Relaxed crystal structures

Ba5PtSe4 (I4/m), relaxed in r2SCAN+rVV10:
{"group": "I4/m", "cell": {"a": 10.372, "c": 6.566}, "sites": [["Pt", "2a", 0, 0, 0], ["Se", "8h", 0.1999, 0.4021, 0], ["Ba", "2b", 0, 0, 0.5], ["Ba", "8h", 0.2947, 0.0976, 0]]}

Yb5PtSe4 (I4/m), relaxed in r2SCAN+rVV10:
{"group": "I4/m", "cell": {"a": 9.147, "c": 5.785}, "sites": [["Pt", "2a", 0, 0, 0], ["Se", "8h", 0.1983, 0.4018, 0], ["Yb", "2b", 0, 0, 0.5], ["Yb", "8h", 0.2948, 0.0995, 0]]}

Sr3PtSe2 (Cmcm), relaxed in r2SCAN+rVV10:
{"group": "Cmcm", "cell": {"a": 4.329, "b": 36.489, "c": 4.423}, "sites": [["Sr", "4c", 0, 0.0411, 0.25], ["Se", "4c", 0, 0.1233, 0.25], ["Sr", "4c", 0, 0.2079, 0.25], ["Se", "4c", 0, 0.2937, 0.25], ["Sr", "4c", 0, 0.3809, 0.25], ["Pt", "4c", 0, 0.4765, 0.25]]}

Ba2PtSe (P63/mmc), relaxed in r2SCAN+rVV10:
{"group": "P6_3/mmc", "cell": {"a": 4.607, "c": 29.601}, "sites": [["Ba", "2a", 0, 0, 0], ["Se", "4f", "1/3", "2/3", 0.0652], ["Ba", "4f", "2/3", "1/3", 0.1304], ["Pt", "4e", 0, 0, 0.1946], ["Ba", "2c", "1/3", "2/3", 0.25]]}

Sr5PtSe4 (R-3m), relaxed in r2SCAN+rVV10:
{"group": "R-3m", "cell": {"a": 4.397, "c": 53.801}, "sites": [["Pt", "3a", 0, 0, 0], ["Sr", "6c", 0, 0, 0.0995], ["Se", "6c", 0, 0, 0.2003], ["Sr", "6c", 0, 0, 0.3009], ["Se", "6c", 0, 0, 0.3992], ["Sr", "3b", 0, 0, 0.5]]}

Sr5PtSe4 (R-3m), relaxed in r2SCANh:
{"group": "R-3m", "cell": {"a": 4.412, "c": 54.136}, "sites": [["Pt", "3a", 0, 0, 0], ["Sr", "6c", 0, 0, 0.0996], ["Se", "6c", 0, 0, 0.2002], ["Sr", "6c", 0, 0, 0.3007], ["Se", "6c", 0, 0, 0.3994], ["Sr", "3b", 0, 0, 0.5]]}

La2PtSe2 (Pnma), relaxed in r2SCAN+rVV10:
{"group": "Pnma", "cell": {"a": 11.129, "b": 4.151, "c": 11.905}, "sites": [["La", "4c", 1.01, 0.25, 0.2965], ["La", "4c", 0.2934, 0.25, 0.4992], ["Se", "4c", 0.0471, 0.25, 0.8807], ["Pt", "4c", 0.9191, 0.25, 0.5388], ["Se", "4c", 0.2449, 0.25, 0.1833]]}
